Relaxed structures: GaAs/In0.1875Al0.0625Ga0.75P on GaAs(001)

Each layer is strained to the substrate's lattice, and an alloy is one quasirandom cell.

Bulk In0.1875Al0.0625Ga0.75P, strained in its (001) plane (1 Al, 12 Ga, 3 In and 16 P atoms), relaxed in r2SCAN+rVV10:
32
Lattice="7.9917 0 0 0 7.9917 0 0 0 10.7958" pbc="T T T"
Ga 0.018 3.977 0.636
Ga 3.985 3.981 0.649
In 0.019 0.014 0.654
Ga 3.979 0.018 0.661
P 5.987 3.905 1.917
P 5.897 0.098 2.025
P 2.016 3.995 1.997
P 2.095 7.989 2.105
Ga 2.031 2.028 3.372
Ga 5.956 2.035 3.365
Ga 2.04 5.96 3.378
In 5.964 5.964 3.375
P 7.988 2.093 4.637
P 0.102 5.897 4.722
P 3.994 2.015 4.751
P 3.905 5.987 4.832
In 0.013 0.019 6.093
Ga 3.976 0.018 6.112
Al 0.017 3.978 6.083
Ga 3.979 3.985 6.101
P 2.01 3.979 7.422
P 5.98 3.996 7.395
P 2.087 0.008 7.53
P 5.9 7.991 7.503
Ga 2.029 2.027 8.773
Ga 5.955 2.03 8.767
Ga 2.031 5.957 8.779
Ga 5.958 5.96 8.773
P 0.008 2.087 10.015
P 7.99 5.901 10.042
P 3.98 2.011 10.122
P 3.996 5.982 10.147

A superlattice of the two layers (1 Al, 24 As, 42 Ga, 5 In and 24 P atoms), relaxed in r2SCAN:
96
Lattice="7.9917 0 0 0 7.9917 0 0 0 33.1476" pbc="T T T"
Ga 0.022 0.019 0.7
Ga 3.974 0.021 0.703
Ga 0.023 3.976 0.699
Ga 3.974 3.977 0.745
As 1.997 0.025 2.139
As 5.995 0.001 2.092
As 6.004 3.994 2.106
As 1.987 3.972 2.153
Ga 5.997 1.996 3.516
Ga 1.995 5.997 3.523
Ga 5.997 5.996 3.513
Ga 1.995 1.996 3.569
As 4.008 1.998 4.947
As 3.999 5.994 4.931
As 7.989 5.997 4.936
As 7.98 1.996 4.952
Ga 4 3.999 6.352
Ga 7.987 3.999 6.353
Ga 4 7.988 6.351
Ga 7.987 7.989 6.353
As 1.996 0 7.759
As 1.997 3.996 7.762
As 5.994 3.998 7.769
As 5.995 7.99 7.765
Ga 1.995 1.995 9.175
Ga 5.996 1.995 9.177
Ga 1.995 5.997 9.173
Ga 5.996 5.997 9.176
As 0 1.997 10.598
As 3.996 1.989 10.584
As 3.997 6.004 10.577
As 7.99 5.994 10.591
Ga 3.998 4 11.968
Ga 7.988 4 12.01
Ga 3.999 7.988 12.01
Ga 7.989 7.988 12.011
As 2.021 4.008 13.387
As 5.97 3.999 13.403
As 1.998 7.98 13.419
As 5.994 7.989 13.434
Ga 2.015 2.012 14.785
Ga 5.974 2.012 14.829
Ga 2.017 5.98 14.837
Ga 5.975 5.98 14.841
As 3.97 1.988 16.243
As 0.022 2.085 16.164
As 0.002 5.904 16.212
As 3.994 6.007 16.29
In 0.026 0.021 17.706
Ga 3.974 0.025 17.715
Ga 0.026 3.971 17.69
Ga 3.981 3.976 17.661
P 5.979 3.9 18.944
P 2.026 3.993 19.036
P 5.899 0.106 19.067
P 2.096 0.001 19.159
Ga 2.036 2.033 20.419
Ga 5.954 2.041 20.407
Ga 2.045 5.958 20.422
In 5.963 5.962 20.403
P 7.988 2.098 21.676
P 3.996 2.017 21.792
P 0.101 5.896 21.755
P 3.911 5.987 21.867
In 0.013 0.02 23.126
Ga 3.979 0.018 23.147
Al 0.017 3.981 23.118
Ga 3.981 3.987 23.134
P 2.012 3.981 24.45
P 5.981 3.996 24.426
P 5.899 7.99 24.537
P 2.09 0.008 24.562
Ga 2.032 2.031 25.8
Ga 5.953 2.032 25.796
Ga 2.034 5.955 25.807
Ga 5.955 5.957 25.801
P 0.008 2.088 27.034
P 7.99 5.898 27.061
P 3.979 2.016 27.156
P 3.996 5.974 27.181
Ga 0.015 3.976 28.447
In 0.017 0.012 28.462
Ga 3.978 0.016 28.477
Ga 3.983 3.979 28.498
P 5.898 0.094 29.831
P 6.005 3.902 29.754
P 1.99 3.994 29.83
P 2.091 7.987 29.908
Ga 2.013 2.012 31.185
Ga 5.977 2.017 31.183
Ga 2.016 5.973 31.195
In 5.98 5.974 31.195
P 0.001 1.996 32.493
P 3.993 2.023 32.528
P 0.1 5.994 32.58
P 3.898 5.973 32.616
